Relaxed structures from a DFT study of these cases:
- an O vacancy with added F near the interface of amorphous Al2O3 on amorphous InGaZnO4
- an O vacancy near the interface of amorphous Al2O3 on amorphous InGaZnO4

They can include metastable forms and reference structures, such as a clean host or a free molecule. Learned potentials proposed many of the starting structures, and made any amorphous part.

A periodic cell (Al52FGa20In20O157Zn20, charge +1), relaxed in r2SCAN:
270
Lattice="11 0 0 0 11 0 0 0 25.6374" pbc="T T T"
O 7.597 9.521 0.216
O 0.354 9.951 0.232
Ga 8.357 3.865 0.349
In 2.608 3.983 0.493
Zn 6.983 0.312 0.55
Zn 3.569 0.613 0.608
O 5.752 7.241 0.719
In 3.608 7.537 1.039
In 9.47 9.204 0.972
Ga 5.719 5.338 1.099
O 1.432 7.763 1.144
O 5.864 3.258 1.178
O 3.863 5.431 1.329
O 9.037 5.41 1.262
In 0.031 6.184 1.263
O 3.408 9.831 1.441
O 3.101 2.231 1.622
O 9.103 2.71 1.593
Zn 0.016 2.884 1.637
O 0.448 0.97 1.756
Zn 1.54 9.675 1.845
O 5.948 0.327 2.248
O 0.971 4.439 2.206
F 9.717 7.694 2.474
O 8.928 10.565 2.509
Ga 5.933 2.141 2.572
O 6.394 5.557 2.907
Zn 8.46 5.728 3.115
O 4.311 7.799 3.099
Ga 10.487 0.265 3.154
In 4.547 9.957 3.174
Ga 2.928 2.032 3.415
Zn 8.946 2.819 3.511
O 1.045 6.66 3.631
O 0.61 9.793 3.589
O 7.258 2.043 3.836
O 4.678 2.643 3.878
O 3.161 0.307 4.01
Zn 5.051 4.637 4.017
Ga 1.344 4.812 3.991
Zn 3.05 6.964 4.231
In 7.529 10.91 4.164
O 9.408 4.461 4.348
In 6.079 7.327 4.298
O 6.149 9.378 4.329
O 1.683 2.915 4.404
O 10.144 1.427 4.533
O 3.224 5.076 4.529
Ga 0.583 8.165 4.52
O 7.963 6.789 4.994
Zn 1.941 10.443 5.117
O 2.421 8.535 5.223
Ga 5.665 2.342 5.553
O 6.173 4.146 5.582
O 8.841 10.022 5.551
Zn 0.079 2.943 5.676
O 6.536 0.799 5.907
O 0.856 4.88 5.882
In 8.29 4.856 6.044
O 4.955 6.802 6.042
O 10.756 8.137 6.112
In 2.764 3.955 6.375
In 9.816 0.524 6.581
O 4.077 2.229 6.589
In 8.669 8.173 6.615
O 0.879 10.713 6.723
O 9.64 2.637 7.024
Zn 0.26 6.361 6.957
In 3.708 8.151 6.979
Zn 2.625 0.902 7.23
O 1.413 2.511 7.211
O 4.026 10.266 7.228
Zn 5.607 5.362 7.368
O 9.367 6.21 7.43
In 6.327 10.739 7.64
O 1.722 7.494 7.748
O 6.992 8.72 7.745
Ga 0.725 9.131 7.782
O 7.369 4.392 7.857
O 3.971 4.45 7.984
O 8.395 0.371 8.158
O 6.034 1.818 8.62
In 8.04 2.507 8.554
Ga 4.388 2.675 8.563
O 10.063 9.004 8.645
In 0.202 3.028 8.865
O 3.311 1.095 9.12
Zn 8.461 5.472 9.098
O 4.163 8.267 9.058
O 5.865 6.08 9.246
Ga 3.828 10.144 9.173
O 1.89 9.688 9.274
O 10.924 1.042 9.444
In 6.273 8.109 9.646
O 9.393 3.772 9.681
Zn 2.181 7.622 9.698
O 5.672 10.334 9.73
O 1.673 3.887 10.014
In 9.329 10.904 10.022
Zn 1.595 0.409 10.112
O 8.257 7.057 10.24
Ga 9.937 7.883 10.172
O 4.499 3.398 10.363
Ga 4.66 5.266 10.362
O 0.419 6.883 10.423
Zn 6.078 1.176 10.535
O 8.024 1.48 10.593
O 3.167 6.384 10.798
Ga 2.853 2.975 11.193
O 9.729 9.353 11.327
In 1.18 5.295 11.624
O 2.116 1.37 11.651
In 9.14 2.822 11.772
O 3.353 9.352 11.791
O 5.421 5.914 12.016
Zn 7.506 6.287 12.01
Ga 4.214 7.496 11.978
O 5.874 8.484 11.963
O 5.189 1.199 12.216
O 10.929 3.65 12.273
O 8.105 4.542 12.402
Zn 4.951 10.311 12.427
O 2.83 4.196 12.54
O 10.092 1.029 12.736
Ga 0.908 1.26 13.023
Ga 9.789 8.949 13.136
O 8.293 7.757 13.232
Ga 2.275 9.115 13.31
Zn 4.334 4.876 13.446
O 0.539 8.277 13.414
O 3.25 7.367 13.508
Ga 5.92 2.023 13.657
O 7.78 2.177 13.726
O 0.58 5.606 13.652
Ga 6.683 8.451 13.772
O 1.535 10.757 13.886
O 5.863 3.825 14.007
Al 0.051 3.987 14.068
Al 7.732 4.062 14.061
O 6.239 10.206 14.058
O 0.966 2.492 14.338
Al 0.648 6.988 14.65
O 9.496 9.945 14.629
In 9.311 1.077 14.786
O 9.42 3.787 14.844
O 7.463 5.592 15.033
O 3.137 9.261 15.087
O 5.738 7.626 15.225
O 4.131 5.715 15.334
Al 3.652 7.532 15.322
O 5.314 1.462 15.356
O 10.217 7.254 15.623
Al 1.964 10.465 15.623
O 1.982 6.798 15.743
Al 6.184 10.949 15.664
O 3.077 3.421 15.816
Al 5.829 5.719 15.832
Al 8.648 6.51 16.038
Al 1.415 2.534 16.078
O 0.666 4.276 16.067
Al 2.455 5.068 16.076
Al 9.85 8.992 16.109
O 7.823 0.341 16.214
O 2.265 1.016 16.304
Al 4.607 2.783 16.394
O 8.192 8.259 16.361
O 0.503 9.684 16.36
O 10.538 1.884 16.489
Al 9.819 3.588 16.668
O 5.753 4.124 16.768
O 5.545 9.772 16.796
Al 6.523 8.24 16.935
O 8.078 2.832 17.246
O 8.933 5.167 17.189
O 3.968 7.689 17.287
O 6.65 6.412 17.373
Al 7.284 4.348 17.624
O 2.755 10.197 17.715
Al 7.904 1.175 17.771
O 2.529 5.231 17.849
Al 4.207 9.333 17.849
O 4.316 1.966 17.921
Al 2.657 1.085 18.137
O 1.552 2.604 18.055
Al 1.015 9.615 18.068
Al 2.739 6.898 18.322
O 10.329 3.541 18.498
O 10.186 9.12 18.509
O 6.494 0.56 18.647
Al 10.892 1.812 18.623
Al 1.163 4.327 18.637
O 1.386 7.981 18.562
O 6.751 8.527 18.718
O 0.874 0.228 18.828
O 9.326 0.837 18.755
O 0.133 5.777 18.883
Al 7.219 6.815 19.146
Al 9.471 5.078 19.203
O 7.483 4.773 19.335
O 8.957 6.867 19.326
Al 10.708 7.468 19.258
Al 5.138 1.555 19.469
O 4.569 9.379 19.637
Al 9.492 10.319 19.639
Al 6.397 10.006 19.786
O 3.35 0.936 19.888
O 3.474 6.769 19.932
O 1.884 4.275 20.346
O 0.456 1.948 20.441
O 5.972 6.424 20.36
O 6.016 2.839 20.462
O 8.01 10.192 20.508
Al 0.984 0.231 20.704
Al 4.86 7.797 20.729
Al 6.18 4.662 20.793
O 5.584 0.393 20.881
O 9.791 4.755 20.941
O 2.09 9.795 20.858
Al 3.775 10.52 20.929
Al 2.963 5.507 21.047
O 0.123 7.519 20.991
O 10.461 10.384 21.071
Al 1.301 3.032 21.476
O 6.207 8.811 21.479
O 4.398 4.625 21.641
Al 6.627 1.698 21.826
Al 0.071 5.829 21.796
Al 1.684 8.203 21.763
O 3.631 8.237 22.008
Al 7.608 9.645 22.135
O 1.834 6.304 22.151
O 8.305 2.389 22.279
O 7.219 4.894 22.317
Al 8.909 4.24 22.394
O 1 0.511 22.525
O 2.711 2.503 22.5
O 0.431 3.993 22.651
O 3.875 10.955 22.744
Al 4.166 3.418 22.915
Al 10.627 10.273 22.859
O 6.995 0.13 23.003
O 9.081 9.122 23.006
O 5.644 2.464 23.126
O 9.82 5.984 23.098
Al 2.483 0.892 23.275
O 0.779 8.885 23.273
Al 4.171 7.917 23.627
Al 6.629 5.796 23.728
O 5.065 6.456 23.685
Al 5.357 10.837 23.713
Al 9.317 7.507 23.773
Al 8.754 1.793 23.9
O 10.023 0.57 24.218
O 7.62 7.206 24.213
O 9.339 3.613 24.259
O 5.369 9.143 24.265
Al 0.132 3.992 24.351
O 4.099 3.531 24.69
O 2.84 8.036 24.744
O 2.166 0.592 24.936
Al 5.741 2.674 25.013
Al 1.076 8.414 25.003
O 5.212 0.85 25.184
O 7.522 1.994 25.175
O 6.776 4.687 25.155
Al 6.58 8.25 25.211
O 1.016 5.198 25.26
O 10.295 7.701 25.258
O 0.613 2.62 25.358
Al 0.478 0.785 25.496

A periodic cell (Al52FGa20In20O157Zn20, net moment 1 μB), relaxed in r2SCAN:
270
Lattice="11 0 0 0 11 0 0 0 25.6374" pbc="T T T"
O 7.545 9.52 0.169
O 0.366 9.942 0.182
Ga 8.343 3.87 0.33
In 2.594 3.928 0.479
Zn 6.912 0.281 0.666
Zn 3.576 0.537 0.691
O 5.731 7.192 0.683
In 9.442 9.286 0.856
Ga 5.673 5.291 1.081
In 3.598 7.522 1.065
O 1.382 7.733 1.125
O 5.796 3.219 1.151
O 9.017 5.46 1.223
In 0.03 6.125 1.18
O 3.823 5.401 1.275
O 3.067 2.193 1.64
O 9.098 2.762 1.592
Zn 0.009 2.879 1.643
O 3.36 9.784 1.555
O 0.388 0.956 1.713
Zn 1.487 9.653 1.842
O 0.975 4.444 2.171
O 5.79 0.285 2.318
O 8.82 10.605 2.401
Ga 5.791 2.12 2.567
F 9.631 7.812 2.594
O 6.352 5.489 2.87
Ga 10.381 0.281 3.092
Zn 8.363 5.628 3.073
O 4.272 7.67 3.085
Ga 2.836 2.03 3.441
Zn 8.876 2.806 3.521
O 0.439 9.736 3.51
In 4.282 9.851 3.463
O 0.935 6.694 3.614
O 7.175 2.046 3.778
O 4.588 2.671 3.893
Zn 4.954 4.676 4.027
Ga 1.293 4.843 3.985
O 2.915 0.337 4.088
Ga 10.817 8.056 4.092
In 7.374 10.897 4.107
Zn 2.82 7.1 4.233
O 9.399 4.46 4.311
In 6.03 7.284 4.288
O 1.605 2.981 4.376
O 6.045 9.345 4.405
O 10.108 1.438 4.479
O 3.153 5.191 4.554
O 7.973 6.811 4.903
O 2.914 8.796 5.114
Zn 1.66 10.253 5.078
O 8.784 10.021 5.425
Ga 5.664 2.39 5.531
O 6.173 4.183 5.537
Zn 0.08 2.96 5.682
O 6.527 0.841 5.9
O 0.823 4.923 5.893
O 10.658 8.123 5.866
In 8.288 4.908 6.011
O 5.06 6.8 6.118
In 2.752 4.056 6.41
In 9.739 0.526 6.486
O 4.085 2.318 6.591
In 8.623 8.205 6.583
O 0.812 10.748 6.743
Zn 0.256 6.498 6.832
In 3.85 8.26 6.934
O 9.642 2.634 6.997
Zn 2.675 0.935 7.153
O 1.438 2.543 7.195
O 4.091 10.376 7.305
Zn 5.635 5.386 7.393
O 9.356 6.277 7.398
O 1.725 7.651 7.632
In 6.303 10.804 7.659
O 7.382 4.414 7.831
O 6.99 8.786 7.765
Ga 0.782 9.269 7.894
O 3.979 4.505 8.036
O 8.392 0.389 8.126
In 8.054 2.532 8.527
O 6.037 1.855 8.626
Ga 4.38 2.708 8.564
O 10.086 9.029 8.633
In 0.215 3.051 8.836
O 4.169 8.303 9.047
O 3.291 1.164 9.125
Zn 8.481 5.506 9.061
Ga 3.835 10.197 9.22
O 5.918 6.104 9.282
O 1.919 9.749 9.351
O 10.906 1.108 9.542
Zn 2.239 7.587 9.596
O 9.405 3.801 9.656
In 6.289 8.144 9.656
O 5.659 10.375 9.806
O 1.693 3.886 10.018
In 9.32 10.896 9.979
Zn 1.602 0.501 10.123
O 8.299 7.067 10.243
Ga 9.976 7.888 10.153
O 4.535 3.406 10.386
Ga 4.688 5.274 10.354
O 0.475 6.9 10.383
Zn 6.082 1.247 10.546
O 8.036 1.492 10.58
O 3.195 6.394 10.778
Ga 2.878 2.986 11.197
O 9.764 9.36 11.314
In 1.211 5.313 11.606
O 2.164 1.383 11.699
In 9.172 2.83 11.725
O 3.382 9.352 11.815
O 5.434 5.918 12.028
Zn 7.525 6.273 11.98
Ga 4.223 7.501 11.976
O 5.893 8.479 11.97
O 5.204 1.214 12.237
O 10.944 3.671 12.25
O 8.116 4.526 12.4
Zn 5.003 10.317 12.379
O 2.84 4.212 12.542
O 10.11 1.063 12.768
Ga 0.93 1.264 13.041
Ga 9.801 8.935 13.112
O 8.309 7.74 13.231
Ga 2.291 9.117 13.313
Zn 4.352 4.883 13.434
O 0.554 8.27 13.418
O 3.259 7.355 13.511
Ga 5.927 2.028 13.68
O 0.612 5.597 13.659
O 7.782 2.176 13.762
Ga 6.696 8.437 13.765
O 1.532 10.749 13.904
O 5.871 3.831 14.027
Al 0.053 3.983 14.031
Al 7.751 4.051 14.058
O 6.262 10.193 14.061
O 0.989 2.516 14.344
O 9.499 9.931 14.607
Al 0.666 6.981 14.65
In 9.314 1.064 14.784
O 9.446 3.8 14.843
O 7.477 5.574 15.041
O 3.133 9.244 15.101
O 5.748 7.609 15.224
O 4.135 5.701 15.343
Al 3.66 7.517 15.321
O 5.324 1.448 15.375
O 10.226 7.237 15.617
Al 1.96 10.447 15.635
Al 6.197 10.931 15.663
O 3.083 3.405 15.832
Al 5.836 5.692 15.824
O 1.99 6.786 15.756
Al 8.661 6.491 16.039
Al 1.419 2.525 16.086
O 0.678 4.266 16.134
Al 2.466 5.055 16.084
Al 9.848 8.976 16.075
O 7.837 0.312 16.221
O 2.261 1.001 16.311
Al 4.61 2.764 16.406
O 8.202 8.241 16.364
O 0.491 9.67 16.371
O 10.545 1.871 16.484
Al 9.84 3.58 16.665
O 5.755 4.105 16.778
O 5.549 9.756 16.795
Al 6.525 8.219 16.928
O 8.086 2.813 17.238
O 8.941 5.15 17.195
O 3.978 7.675 17.29
O 6.654 6.391 17.371
Al 7.292 4.328 17.618
O 2.75 10.175 17.716
Al 7.912 1.157 17.77
Al 4.208 9.319 17.845
O 4.314 1.943 17.929
O 2.547 5.217 17.858
Al 2.653 1.063 18.145
O 1.554 2.579 18.069
Al 1.006 9.593 18.079
Al 2.747 6.885 18.321
O 10.326 3.517 18.506
O 10.195 9.101 18.546
O 6.5 0.54 18.646
Al 10.895 1.793 18.634
Al 1.16 4.314 18.61
O 1.388 7.958 18.565
O 6.754 8.507 18.713
O 0.875 0.208 18.837
O 9.329 0.82 18.762
O 0.128 5.758 18.88
Al 7.216 6.794 19.141
Al 9.468 5.055 19.203
O 7.481 4.746 19.331
O 8.953 6.844 19.33
Al 10.705 7.447 19.263
Al 5.139 1.527 19.47
O 4.568 9.355 19.634
Al 9.493 10.306 19.652
Al 6.398 9.98 19.784
O 3.348 0.908 19.893
O 3.476 6.751 19.934
O 1.88 4.254 20.33
O 5.97 6.398 20.355
O 0.452 1.919 20.453
O 6.018 2.808 20.461
O 8.008 10.175 20.513
Al 0.986 0.208 20.718
Al 4.859 7.772 20.732
Al 6.178 4.633 20.784
O 5.583 0.362 20.876
O 9.776 4.731 20.941
O 2.085 9.768 20.856
Al 3.773 10.49 20.934
Al 2.962 5.48 21.035
O 0.118 7.489 20.994
O 10.458 10.373 21.086
Al 1.308 3.013 21.462
O 6.209 8.783 21.469
O 4.395 4.586 21.619
Al 6.619 1.661 21.826
Al 0.067 5.798 21.797
Al 1.681 8.173 21.759
O 3.625 8.22 22.006
O 1.836 6.276 22.143
Al 7.601 9.62 22.138
O 8.293 2.35 22.281
O 7.211 4.86 22.311
Al 8.895 4.196 22.388
O 1.012 0.473 22.547
O 2.708 2.474 22.485
O 0.427 3.97 22.628
O 3.879 10.932 22.744
Al 4.164 3.386 22.901
Al 10.627 10.248 22.869
O 6.986 0.1 23.005
O 9.076 9.099 23.006
O 5.633 2.419 23.122
O 9.82 5.958 23.102
Al 2.496 0.873 23.291
O 0.773 8.846 23.266
O 5.046 6.415 23.64
Al 4.154 7.878 23.627
Al 6.612 5.764 23.719
Al 5.353 10.804 23.73
Al 9.298 7.478 23.762
Al 8.72 1.751 23.913
O 10.01 0.543 24.218
O 9.328 3.582 24.243
O 7.598 7.183 24.187
O 5.35 9.104 24.247
Al 0.122 3.962 24.324
O 4.084 3.492 24.668
O 2.836 8.019 24.755
O 2.196 0.586 24.958
Al 5.717 2.619 25.015
Al 1.074 8.39 24.995
O 6.766 4.66 25.145
O 5.19 0.803 25.201
O 7.5 1.957 25.192
O 1.017 5.177 25.199
Al 6.556 8.216 25.2
O 0.617 2.608 25.338
O 10.258 7.703 25.254
Al 0.494 0.781 25.48

A periodic cell (Al52FGa20In20O157Zn20, charge +1), relaxed in r2SCAN:
270
Lattice="11 0 0 0 11 0 0 0 25.6374" pbc="T T T"
Ga 8.218 3.561 0.047
O 7.646 9.408 0.165
O 0.252 9.851 0.316
In 2.665 3.953 0.511
Zn 3.489 0.485 0.685
O 5.76 7.222 0.715
Zn 6.954 0.034 0.848
O 5.841 3.136 1.104
Ga 5.779 5.339 1.123
In 0.083 6.088 1.133
In 3.633 7.522 1.094
In 9.37 8.79 1.14
O 1.432 7.688 1.159
O 3.917 5.386 1.314
Zn 0.036 2.933 1.536
O 3.013 2.178 1.631
O 9.195 3.631 1.557
O 9.182 6.691 1.637
O 3.335 9.767 1.608
O 0.173 1.028 1.669
Zn 1.458 9.572 1.872
O 1.004 4.485 2.214
O 5.743 0.231 2.364
O 8.76 10.544 2.369
Ga 5.856 2.075 2.553
O 6.443 5.515 2.915
Ga 10.311 0.264 3.075
O 4.315 7.681 3.127
Zn 8.503 5.946 3.262
Zn 8.907 2.982 3.436
O 7.386 1.935 3.529
Ga 2.879 2.086 3.451
F 9.366 8.254 3.529
In 4.31 9.859 3.49
O 0.508 9.844 3.576
O 0.981 6.791 3.749
O 4.669 2.682 3.866
Zn 5.023 4.686 4.023
Ga 1.327 4.91 4.009
O 3.02 0.408 4.111
In 7.428 10.868 4.138
Zn 2.889 7.121 4.305
Ga 10.987 8.193 4.336
O 10.104 1.478 4.443
O 1.659 3.027 4.419
O 9.434 4.555 4.351
In 6.033 7.292 4.367
O 6.065 9.35 4.473
O 3.205 5.198 4.558
O 2.898 8.852 5.146
Zn 1.743 10.412 5.096
O 7.883 6.764 5.152
Ga 5.569 2.4 5.601
O 6.198 4.137 5.561
O 8.777 10.068 5.554
Zn 0.061 3.029 5.662
O 6.532 0.901 5.848
O 0.846 4.972 5.905
In 8.325 4.821 6.096
O 10.765 8.26 6.125
O 4.994 6.812 6.154
In 2.739 4.076 6.415
In 9.741 0.635 6.476
O 4.002 2.308 6.604
In 8.646 8.214 6.665
O 0.829 10.828 6.75
O 9.523 2.762 6.899
Zn 0.295 6.487 6.941
In 3.834 8.302 6.977
Zn 2.582 0.972 7.223
O 1.358 2.61 7.224
O 4.129 10.412 7.307
Zn 5.63 5.438 7.434
O 9.41 6.269 7.454
In 6.327 10.838 7.627
O 1.776 7.636 7.681
O 7.007 8.825 7.809
Ga 0.733 9.237 7.794
O 7.354 4.468 7.905
O 3.983 4.507 8.022
O 8.407 0.463 8.124
O 6.026 1.883 8.598
In 8.042 2.575 8.559
Ga 4.369 2.733 8.588
O 10.081 9.079 8.684
In 0.234 3.111 8.916
O 3.278 1.195 9.132
Zn 8.494 5.545 9.108
O 4.176 8.355 9.082
Ga 3.847 10.241 9.212
O 5.889 6.158 9.31
O 1.907 9.78 9.275
O 10.904 1.148 9.525
Zn 2.236 7.668 9.647
O 9.412 3.826 9.668
In 6.281 8.191 9.693
O 5.677 10.42 9.795
O 1.725 3.946 10.04
In 9.331 10.927 9.979
Zn 1.582 0.479 10.123
Ga 9.977 7.936 10.202
O 8.298 7.109 10.267
O 4.536 3.434 10.397
Ga 4.685 5.304 10.387
O 0.471 6.941 10.409
Zn 6.086 1.26 10.544
O 8.035 1.521 10.58
O 3.189 6.425 10.793
Ga 2.881 3.008 11.222
O 9.742 9.41 11.351
In 1.221 5.357 11.637
O 2.138 1.405 11.673
In 9.166 2.838 11.766
O 3.37 9.37 11.801
Zn 7.531 6.303 12.008
Ga 4.226 7.524 11.986
O 5.891 8.508 11.966
O 5.436 5.945 12.052
O 5.19 1.237 12.226
O 10.945 3.693 12.255
O 8.109 4.547 12.399
Zn 4.98 10.342 12.397
O 2.844 4.233 12.563
O 10.1 1.063 12.765
Ga 0.92 1.277 13.03
O 8.309 7.771 13.245
Ga 9.797 8.979 13.158
Ga 2.283 9.121 13.304
O 0.543 8.288 13.424
Zn 4.355 4.902 13.454
O 3.249 7.37 13.508
Ga 5.927 2.042 13.67
O 7.785 2.188 13.742
O 0.597 5.626 13.668
Ga 6.695 8.46 13.776
O 1.54 10.763 13.874
O 5.874 3.842 14.027
Al 0.059 4.004 14.05
Al 7.746 4.07 14.06
O 6.249 10.214 14.055
O 0.986 2.52 14.333
Al 0.656 7.008 14.669
O 9.507 9.946 14.672
In 9.307 1.072 14.794
O 9.438 3.805 14.841
O 7.476 5.594 15.04
O 3.154 9.268 15.082
O 5.743 7.627 15.223
O 4.136 5.721 15.343
Al 3.661 7.537 15.32
O 5.313 1.462 15.357
Al 1.973 10.468 15.599
O 10.233 7.255 15.657
Al 6.181 10.947 15.659
O 3.082 3.423 15.815
Al 5.836 5.71 15.826
O 1.994 6.807 15.758
Al 8.662 6.508 16.041
Al 1.426 2.535 16.072
O 0.676 4.277 16.094
Al 2.461 5.07 16.075
O 7.812 0.341 16.219
Al 9.86 8.99 16.168
O 2.273 1.011 16.291
O 0.538 9.67 16.343
Al 4.609 2.783 16.387
O 8.192 8.248 16.369
O 10.545 1.878 16.478
Al 9.836 3.589 16.66
O 5.753 4.118 16.768
O 5.556 9.77 16.802
Al 6.523 8.228 16.933
O 8.08 2.827 17.247
O 8.938 5.16 17.196
O 3.983 7.688 17.296
O 6.645 6.4 17.376
Al 7.285 4.344 17.616
O 2.779 10.195 17.72
Al 7.899 1.171 17.77
O 2.541 5.22 17.85
O 4.317 1.954 17.907
Al 4.225 9.328 17.858
O 1.562 2.582 18.048
Al 1.047 9.598 18.043
Al 2.664 1.07 18.121
Al 2.752 6.886 18.319
O 10.173 9.093 18.43
O 10.337 3.519 18.483
Al 10.896 1.79 18.604
Al 1.172 4.305 18.621
O 1.392 7.965 18.552
O 6.494 0.55 18.667
O 9.328 0.813 18.737
O 6.75 8.511 18.722
O 0.88 0.202 18.806
O 0.139 5.75 18.896
Al 7.222 6.796 19.143
Al 9.472 5.047 19.199
Al 10.716 7.445 19.24
O 7.467 4.764 19.33
O 8.963 6.846 19.333
Al 5.123 1.535 19.448
Al 9.498 10.285 19.596
O 4.581 9.376 19.652
Al 6.405 9.988 19.791
O 3.379 0.914 19.882
O 3.485 6.744 19.932
O 1.904 4.231 20.329
O 0.462 1.91 20.419
O 5.974 2.847 20.427
O 5.982 6.419 20.379
O 8.026 10.156 20.495
Al 0.991 0.197 20.682
Al 4.855 7.78 20.735
Al 6.173 4.66 20.783
O 2.111 9.767 20.841
O 5.62 0.389 20.92
O 9.774 4.658 20.915
Al 3.774 10.503 20.942
Al 2.968 5.469 21.039
O 0.147 7.495 20.963
O 10.484 10.322 21.015
Al 1.312 2.984 21.457
O 6.2 8.805 21.48
Al 6.577 1.743 21.745
O 4.396 4.578 21.652
Al 0.073 5.776 21.749
Al 1.702 8.162 21.749
O 3.635 8.19 22.022
O 1.837 6.266 22.133
Al 7.646 9.546 22.102
O 8.244 2.258 22.277
O 7.196 4.8 22.317
Al 8.91 4.17 22.399
O 0.996 0.469 22.5
O 2.704 2.432 22.498
O 0.45 3.964 22.61
Al 10.653 10.188 22.804
O 3.877 10.914 22.763
Al 4.154 3.347 22.905
O 9.123 9.031 22.912
O 9.801 5.969 22.982
O 7.102 0.023 23.107
O 5.613 2.329 23.14
Al 2.454 0.824 23.311
O 0.845 8.876 23.253
Al 4.156 7.843 23.645
Al 8.44 1.218 23.73
Al 6.642 5.746 23.717
O 5.069 6.39 23.692
Al 9.341 7.45 23.713
Al 5.363 10.755 23.727
O 9.954 0.38 24.125
O 7.632 7.168 24.147
O 9.308 3.737 24.178
O 5.374 9.066 24.238
Al 0.097 3.873 24.294
O 4.077 3.41 24.679
O 2.849 8.003 24.785
O 2.094 0.47 24.966
Al 5.621 2.455 25.043
Al 1.072 8.4 24.999
O 10.393 7.609 25.125
O 5.186 0.69 25.242
O 7.536 1.848 25.172
O 6.833 4.745 25.212
O 1.042 5.034 25.224
Al 6.589 8.175 25.172
O 0.479 2.479 25.267
Al 0.35 0.665 25.473
